Relaxed structures from a DFT study of Os on Ta's site at the top of the slip by 1/2[1-11] on (110) in Ta (Im-3m)

They can include metastable forms and reference structures, such as a clean host or a free molecule. Learned potentials proposed many of the starting structures, and made any amorphous part.

A guest at one site (OsTa107), relaxed in r2SCAN with the slip held:
108
Lattice="7.6326 -5.3971 0 1.9081 10.7941 0 -1.4311 0 21.1746" pbc="T T T"
Ta 5.723 -4.049 1.098
Ta 1.91 -1.349 1.097
Ta 4.769 -1.347 1.091
Ta 7.633 -1.349 1.097
Ta 6.678 1.345 1.1
Ta 0.956 1.353 1.094
Ta 3.819 1.355 1.099
Ta 5.723 4.046 1.101
Ta 8.585 4.043 1.095
Ta 2.863 4.051 1.101
Ta 1.908 6.743 1.099
Ta 4.769 6.746 1.091
Ta 3.816 -2.699 3.423
Ta 6.688 -2.701 3.436
Ta 0.002 -0.001 3.434
Ta 2.862 0.014 3.427
Ta 5.728 -0.004 3.447
Ta 4.769 2.698 3.447
Ta 0.952 5.398 3.448
Ta 3.811 5.4 3.448
Ta 6.68 5.384 3.428
Ta 2.854 8.096 3.439
Ta 1.906 2.704 3.452
Ta 7.635 2.695 3.453
Ta 5.706 -4.036 5.718
Ta 1.929 -1.361 5.718
Ta 4.772 -1.357 5.758
Ta 7.636 -1.366 5.773
Ta 0.947 1.327 5.781
Ta 6.682 1.336 5.779
Ta 3.818 1.351 5.765
Ta 5.722 4.044 5.766
Ta 2.858 4.062 5.779
Ta 8.594 4.07 5.784
Ta 1.906 6.765 5.775
Ta 4.768 6.753 5.757
Os 0.002 0.004 7.992
Ta 6.711 -2.87 8.111
Ta 3.816 -2.7 8.1
Ta 5.713 -0.097 8.122
Ta 2.839 0.024 8.059
Ta 1.927 2.728 8.121
Ta 4.77 2.697 8.111
Ta 7.614 2.67 8.124
Ta 0.955 5.398 8.128
Ta 6.702 5.373 8.058
Ta 3.827 5.492 8.121
Ta 2.827 8.266 8.111
Ta 1.385 0.009 10.503
Ta 8.161 5.384 10.496
Ta 5.254 -2.676 10.563
Ta 4.25 0.006 10.57
Ta 7.136 0.028 10.597
Ta 3.338 2.689 10.59
Ta 6.2 2.71 10.589
Ta 0.48 2.752 10.599
Ta 2.404 5.364 10.597
Ta 5.292 5.401 10.567
Ta 1.428 8.031 10.601
Ta 4.284 8.08 10.563
Ta 3.335 -1.36 12.922
Ta 6.195 -1.348 12.93
Ta -0.48 1.346 12.903
Ta 2.375 1.333 12.915
Ta 5.237 1.35 12.928
Ta 1.432 4.044 12.932
Ta 4.302 4.051 12.926
Ta 7.167 4.065 12.911
Ta 0.474 6.748 12.934
Ta 3.344 6.745 12.93
Ta 6.207 6.757 12.922
Ta 2.391 9.446 12.905
Ta 5.253 -2.7 15.241
Ta 1.431 -0.005 15.239
Ta 4.292 -0.005 15.243
Ta 0.483 2.691 15.241
Ta 3.343 2.693 15.245
Ta 6.196 2.705 15.245
Ta 5.249 5.402 15.241
Ta 8.11 5.401 15.238
Ta 1.426 8.102 15.239
Ta 4.29 8.097 15.241
Ta 7.153 0.001 15.25
Ta 2.387 5.397 15.251
Ta 3.339 -1.349 17.587
Ta 6.205 -1.349 17.59
Ta -0.475 1.348 17.586
Ta 2.385 1.348 17.588
Ta 5.249 1.351 17.593
Ta 1.433 4.046 17.591
Ta 4.29 4.048 17.59
Ta 7.153 4.049 17.587
Ta 0.477 6.746 17.588
Ta 3.338 6.746 17.589
Ta 6.202 6.748 17.586
Ta 2.384 9.443 17.585
Ta 5.248 -2.701 19.929
Ta 1.43 0 19.928
Ta 4.294 0.001 19.931
Ta 7.154 0.002 19.931
Ta 0.477 2.698 19.929
Ta 3.341 2.699 19.933
Ta 6.201 2.699 19.931
Ta 2.384 5.396 19.931
Ta 5.25 5.397 19.929
Ta 8.11 5.395 19.928
Ta 1.43 8.096 19.93
Ta 4.294 8.096 19.924

A guest at one site (OsTa107), relaxed in r2SCAN with the slip held:
108
Lattice="7.6326 -5.3971 0 1.9081 10.7941 0 -1.4311 0 21.1746" pbc="T T T"
Ta 5.73 -4.054 1.099
Ta 4.77 -1.35 1.081
Ta 7.639 -1.351 1.099
Ta 1.903 -1.346 1.099
Ta 0.955 1.35 1.107
Ta 6.675 1.344 1.101
Ta 3.811 1.355 1.098
Ta 2.858 4.045 1.111
Ta 5.724 4.047 1.102
Ta 8.59 4.05 1.111
Ta 1.909 6.746 1.102
Ta 4.774 6.751 1.102
Ta 3.822 -2.692 3.439
Ta 6.663 -2.69 3.411
Ta 2.879 -0.009 3.411
Ta 5.72 -0.007 3.438
Ta 4.764 2.695 3.444
Ta 7.632 2.695 3.442
Ta 0.951 5.389 3.447
Ta 3.816 5.4 3.442
Ta 6.684 5.4 3.445
Ta 2.864 8.105 3.446
Ta 0.021 0.031 3.482
Ta 1.887 2.668 3.483
Ta 5.775 -4.049 5.745
Os 0.955 1.348 5.735
Ta 3.765 1.35 5.743
Ta 6.666 1.331 5.749
Ta 8.571 4.025 5.748
Ta 2.878 4.072 5.749
Ta 4.783 6.764 5.75
Ta 4.771 -1.35 5.753
Ta 7.652 -1.409 5.75
Ta 1.889 -1.288 5.751
Ta 5.724 4.048 5.756
Ta 1.909 6.748 5.755
Ta 0.015 0.029 8.036
Ta 1.894 2.672 8.038
Ta 3.81 -2.693 8.092
Ta 6.661 -2.692 8.109
Ta 2.88 -0.007 8.107
Ta 5.73 -0.008 8.092
Ta 4.765 2.683 8.085
Ta 7.633 2.703 8.095
Ta 0.954 5.381 8.088
Ta 3.815 5.392 8.094
Ta 6.684 5.41 8.086
Ta 2.863 8.115 8.089
Ta 5.237 -2.702 10.591
Ta 1.433 0.002 10.558
Ta 4.304 0.005 10.59
Ta 7.157 0.005 10.578
Ta 0.476 2.696 10.559
Ta 3.332 2.696 10.553
Ta 6.204 2.702 10.576
Ta 2.382 5.395 10.577
Ta 5.245 5.397 10.577
Ta 8.118 5.398 10.553
Ta 1.434 8.096 10.578
Ta 4.29 8.092 10.577
Ta 6.202 -1.351 12.929
Ta 3.339 -1.347 12.929
Ta -0.475 1.348 12.921
Ta 2.384 1.35 12.919
Ta 5.246 1.352 12.927
Ta 1.43 4.045 12.922
Ta 4.291 4.047 12.922
Ta 7.157 4.048 12.923
Ta 0.478 6.746 12.929
Ta 3.338 6.746 12.929
Ta 6.202 6.745 12.928
Ta 2.386 9.447 12.922
Ta 5.247 -2.699 15.248
Ta 1.43 0.001 15.242
Ta 4.294 0 15.247
Ta 0.478 2.697 15.246
Ta 3.341 2.699 15.242
Ta 6.202 2.697 15.249
Ta 2.386 5.397 15.248
Ta 5.246 5.398 15.245
Ta 8.107 5.397 15.245
Ta 1.43 8.096 15.247
Ta 4.292 8.097 15.249
Ta 7.158 -0.002 15.25
Ta 6.204 -1.351 17.595
Ta 3.338 -1.348 17.589
Ta 2.384 1.35 17.592
Ta 5.25 1.349 17.592
Ta -0.478 1.35 17.593
Ta 1.435 4.048 17.593
Ta 4.294 4.047 17.591
Ta 7.153 4.046 17.592
Ta 0.478 6.745 17.592
Ta 3.337 6.746 17.592
Ta 6.201 6.747 17.594
Ta 2.382 9.447 17.593
Ta 5.247 -2.698 19.939
Ta 1.431 0 19.938
Ta 4.295 0.001 19.923
Ta 7.157 0 19.935
Ta 0.479 2.701 19.936
Ta 3.341 2.699 19.934
Ta 6.202 2.698 19.937
Ta 2.386 5.397 19.937
Ta 5.246 5.396 19.935
Ta 8.107 5.395 19.936
Ta 1.43 8.096 19.935
Ta 4.292 8.095 19.923

A guest at one site (OsTa107), relaxed in r2SCAN with the slip held:
108
Lattice="7.6326 -5.3971 0 1.9081 10.7941 0 -1.4311 0 21.1746" pbc="T T T"
Ta 5.71 -4.038 1.074
Ta 1.923 -1.36 1.074
Ta 4.766 -1.355 1.098
Ta 7.631 -1.358 1.104
Ta 0.935 1.322 1.147
Ta 3.808 1.346 1.104
Ta 6.679 1.348 1.101
Ta 2.862 4.049 1.101
Ta 5.732 4.052 1.105
Ta 8.606 4.074 1.147
Ta 1.91 6.755 1.104
Ta 4.775 6.752 1.099
Ta 6.694 -2.757 3.428
Ta 3.816 -2.698 3.429
Os 0 0.001 3.428
Ta 2.804 -0.005 3.429
Ta 5.709 -0.021 3.432
Ta 1.924 2.724 3.432
Ta 4.771 2.698 3.433
Ta 7.616 2.673 3.431
Ta 0.954 5.397 3.432
Ta 3.832 5.417 3.433
Ta 6.737 5.402 3.429
Ta 2.847 8.154 3.429
Ta 4.767 -1.355 5.743
Ta 7.631 -1.357 5.735
Ta 0.935 1.321 5.694
Ta 3.81 1.345 5.736
Ta 6.68 1.35 5.74
Ta 2.861 4.048 5.74
Ta 5.73 4.052 5.737
Ta 8.606 4.076 5.694
Ta 1.91 6.754 5.735
Ta 4.774 6.752 5.743
Ta 5.708 -4.036 5.763
Ta 1.925 -1.36 5.764
Ta 3.816 -2.7 8.099
Ta 6.684 -2.7 8.09
Ta 0 0 8.078
Ta 2.859 0 8.087
Ta 5.725 -0.003 8.087
Ta 1.905 2.693 8.077
Ta 4.77 2.699 8.086
Ta 7.636 2.706 8.077
Ta 0.953 5.398 8.088
Ta 3.815 5.399 8.087
Ta 6.683 5.398 8.087
Ta 2.856 8.097 8.091
Ta 5.25 -2.697 10.579
Ta 1.429 0 10.573
Ta 4.293 0.002 10.576
Ta 7.155 0.001 10.577
Ta 0.48 2.699 10.572
Ta 3.34 2.699 10.574
Ta 6.201 2.697 10.574
Ta 2.385 5.397 10.578
Ta 5.247 5.395 10.577
Ta 8.111 5.397 10.574
Ta 1.426 8.094 10.573
Ta 4.293 8.095 10.58
Ta 3.34 -1.349 12.928
Ta 6.203 -1.35 12.931
Ta -0.476 1.349 12.929
Ta 2.387 1.349 12.927
Ta 5.248 1.349 12.93
Ta 1.432 4.047 12.929
Ta 4.292 4.048 12.928
Ta 7.153 4.048 12.93
Ta 0.477 6.746 12.928
Ta 3.339 6.747 12.93
Ta 6.201 6.747 12.929
Ta 2.384 9.446 12.927
Ta 7.156 0 15.25
Ta 3.34 2.698 15.25
Ta 2.384 5.396 15.25
Ta 4.293 8.096 15.246
Ta 5.249 -2.7 15.252
Ta 1.431 0.001 15.25
Ta 4.295 0 15.251
Ta 0.479 2.698 15.251
Ta 6.2 2.698 15.252
Ta 5.248 5.397 15.251
Ta 8.109 5.398 15.253
Ta 1.429 8.098 15.251
Ta 3.34 -1.349 17.588
Ta 6.203 -1.348 17.597
Ta 2.386 1.35 17.597
Ta 5.248 1.349 17.598
Ta -0.476 1.351 17.599
Ta 1.432 4.047 17.598
Ta 4.292 4.046 17.598
Ta 7.154 4.047 17.599
Ta 0.476 6.745 17.597
Ta 3.337 6.747 17.588
Ta 6.201 6.747 17.601
Ta 2.385 9.444 17.6
Ta 5.253 -2.702 19.937
Ta 1.426 0.005 19.937
Ta 4.291 -0.003 19.938
Ta 7.156 0 19.94
Ta 3.339 2.699 19.94
Ta 2.388 5.401 19.938
Ta 5.252 5.392 19.938
Ta 8.11 5.397 19.949
Ta 1.426 8.099 19.937
Ta 4.294 8.096 19.922
Ta 0.473 2.693 19.951
Ta 6.205 2.703 19.95

A guest at one site (OsTa107), relaxed in r2SCAN with the slip held:
108
Lattice="7.6326 -5.3971 0 1.9081 10.7941 0 -1.4311 0 21.1746" pbc="T T T"
Ta 5.789 -4.044 1.091
Ta 7.65 -1.41 1.09
Ta 1.891 -1.289 1.09
Ta 4.77 -1.349 1.091
Os 0.955 1.349 1.092
Ta 3.752 1.345 1.09
Ta 6.664 1.329 1.089
Ta 5.724 4.048 1.09
Ta 8.568 4.021 1.089
Ta 2.881 4.075 1.091
Ta 1.908 6.746 1.09
Ta 4.785 6.767 1.09
Ta 3.821 -2.694 3.424
Ta 6.664 -2.689 3.448
Ta 0.02 0.027 3.373
Ta 2.875 -0.01 3.448
Ta 5.719 -0.005 3.423
Ta 1.889 2.673 3.374
Ta 4.762 2.694 3.417
Ta 7.632 2.698 3.421
Ta 0.952 5.389 3.417
Ta 3.817 5.398 3.421
Ta 6.687 5.401 3.418
Ta 2.864 8.104 3.418
Ta 5.732 -4.053 5.741
Ta 7.638 -1.352 5.742
Ta 1.903 -1.346 5.742
Ta 0.953 1.35 5.729
Ta 6.676 1.346 5.738
Ta 3.809 1.355 5.74
Ta 2.858 4.044 5.73
Ta 5.725 4.048 5.737
Ta 8.591 4.051 5.73
Ta 1.908 6.747 5.738
Ta 4.773 6.749 5.739
Ta 4.77 -1.349 5.754
Ta 3.816 -2.701 8.098
Ta 6.68 -2.699 8.089
Ta 0 -0.001 8.09
Ta 2.863 0 8.088
Ta 5.725 -0.002 8.099
Ta 1.909 2.702 8.09
Ta 4.77 2.699 8.089
Ta 7.632 2.701 8.09
Ta 0.954 5.401 8.092
Ta 3.816 5.396 8.089
Ta 6.678 5.395 8.09
Ta 2.861 8.093 8.092
Ta 5.247 -2.698 10.581
Ta 1.43 0 10.578
Ta 4.294 0 10.58
Ta 7.157 0 10.583
Ta 0.478 2.697 10.58
Ta 3.341 2.699 10.579
Ta 6.204 2.699 10.579
Ta 2.386 5.396 10.581
Ta 5.245 5.397 10.578
Ta 8.107 5.397 10.582
Ta 1.43 8.095 10.581
Ta 4.291 8.098 10.581
Ta 6.204 -1.351 12.935
Ta 3.338 -1.348 12.929
Ta -0.478 1.35 12.936
Ta 5.25 1.349 12.932
Ta 2.385 1.35 12.933
Ta 1.434 4.047 12.933
Ta 4.294 4.048 12.93
Ta 7.154 4.047 12.932
Ta 0.478 6.745 12.931
Ta 3.337 6.746 12.931
Ta 6.201 6.747 12.933
Ta 2.382 9.447 12.934
Ta 4.294 0.001 15.246
Ta 4.292 8.096 15.246
Ta 5.247 -2.698 15.259
Ta 1.431 -0.001 15.258
Ta 7.157 0.001 15.255
Ta 0.478 2.699 15.258
Ta 3.341 2.7 15.255
Ta 6.202 2.698 15.256
Ta 2.386 5.397 15.257
Ta 5.246 5.397 15.254
Ta 8.108 5.395 15.258
Ta 1.43 8.094 15.255
Ta 6.207 -1.351 17.599
Ta 3.34 -1.348 17.585
Ta -0.477 1.349 17.612
Ta 5.244 1.346 17.6
Ta 2.379 1.355 17.6
Ta 1.427 4.042 17.613
Ta 4.293 4.048 17.601
Ta 7.159 4.052 17.612
Ta 0.478 6.746 17.602
Ta 6.207 6.74 17.6
Ta 3.343 6.75 17.601
Ta 2.38 9.447 17.6
Ta 5.23 -2.687 19.91
Ta 1.449 -0.012 19.911
Ta 4.289 -0.005 19.935
Ta 7.153 -0.008 19.942
Ta 3.331 2.695 19.942
Ta 6.202 2.699 19.937
Ta 2.385 5.398 19.938
Ta 5.256 5.402 19.942
Ta 1.433 8.104 19.942
Ta 4.298 8.1 19.936
Ta 0.455 2.669 19.988
Ta 8.131 5.425 19.987

A guest at one site (OsTa107), relaxed in r2SCAN with the slip held:
108
Lattice="7.6326 -5.3971 0 1.9081 10.7941 0 -1.4311 0 21.1746" pbc="T T T"
Ta 1.929 -1.321 1.033
Ta 3.796 1.321 1.033
Ta 5.73 -4.043 1.082
Ta 4.787 -1.361 1.108
Ta 7.628 -1.354 1.082
Ta 6.67 1.344 1.076
Ta 0.938 1.362 1.108
Ta 2.86 4.038 1.076
Ta 5.725 4.049 1.079
Ta 8.595 4.052 1.077
Ta 1.906 6.745 1.079
Ta 4.773 6.756 1.077
Ta 3.811 -2.695 3.423
Ta 6.679 -2.698 3.439
Ta 0.006 -0.005 3.423
Ta 2.862 0 3.411
Ta 5.719 0.005 3.422
Ta 1.914 2.695 3.423
Ta 4.767 2.694 3.409
Ta 7.633 2.698 3.421
Ta 0.951 5.393 3.422
Ta 3.816 5.397 3.42
Ta 6.681 5.4 3.421
Ta 2.865 8.101 3.409
Ta 1.907 -1.35 5.741
Ta 4.771 -1.351 5.739
Ta 0.954 1.349 5.74
Ta 3.818 1.35 5.741
Ta 6.68 1.35 5.743
Ta 2.863 4.047 5.742
Ta 5.723 4.048 5.741
Ta 8.585 4.049 5.743
Ta 1.908 6.748 5.741
Ta 4.769 6.747 5.743
Ta 5.723 -4.049 5.752
Ta 7.635 -1.349 5.752
Ta 3.814 -2.699 8.094
Ta 6.68 -2.699 8.099
Ta 0 0.001 8.095
Ta 2.864 0 8.096
Ta 5.725 -0.002 8.094
Ta 1.911 2.698 8.096
Ta 4.773 2.697 8.095
Ta 7.632 2.699 8.096
Ta 0.956 5.397 8.097
Ta 3.815 5.397 8.097
Ta 6.676 5.397 8.096
Ta 2.859 8.097 8.097
Ta 5.246 -2.698 10.581
Ta 1.43 0 10.584
Ta 4.293 -0.001 10.585
Ta 7.158 0 10.584
Ta 0.48 2.699 10.586
Ta 3.342 2.697 10.584
Ta 6.202 2.698 10.584
Ta 2.387 5.397 10.583
Ta 5.246 5.397 10.584
Ta 8.109 5.399 10.586
Ta 1.429 8.097 10.585
Ta 4.291 8.096 10.584
Ta 3.339 -1.349 12.94
Ta 6.203 -1.348 12.928
Ta 5.249 1.348 12.937
Ta -0.478 1.351 12.941
Ta 2.386 1.35 12.939
Ta 1.433 4.048 12.937
Ta 4.293 4.046 12.939
Ta 7.154 4.047 12.937
Ta 0.479 6.746 12.939
Ta 3.338 6.747 12.938
Ta 6.199 6.746 12.928
Ta 2.383 9.445 12.94
Ta 5.247 -2.699 15.241
Ta 1.431 0 15.269
Ta 4.287 0.005 15.257
Ta 7.153 -0.003 15.259
Ta 0.483 2.695 15.258
Ta 3.336 2.693 15.272
Ta 6.201 2.699 15.259
Ta 2.386 5.397 15.26
Ta 5.251 5.401 15.258
Ta 8.115 5.392 15.258
Ta 1.434 8.1 15.271
Ta 4.288 8.1 15.257
Ta 3.355 -1.362 17.572
Ta 6.196 -1.354 17.598
Ta 2.364 1.321 17.647
Ta 5.239 1.345 17.604
Ta -0.494 1.361 17.573
Ta 1.429 4.038 17.604
Ta 4.295 4.049 17.601
Ta 7.164 4.053 17.605
Ta 0.477 6.745 17.601
Ta 3.341 6.756 17.604
Ta 6.206 6.751 17.598
Ta 2.405 9.473 17.647
Ta 5.247 -2.699 19.927
Os 1.431 0 19.927
Ta 4.228 -0.005 19.926
Ta 7.14 -0.02 19.927
Ta 0.495 2.638 19.927
Ta 3.358 2.724 19.927
Ta 6.201 2.699 19.927
Ta 2.385 5.397 19.927
Ta 5.263 5.417 19.928
Ta 8.175 5.402 19.928
Ta 1.412 8.07 19.928
Ta 4.275 8.156 19.927
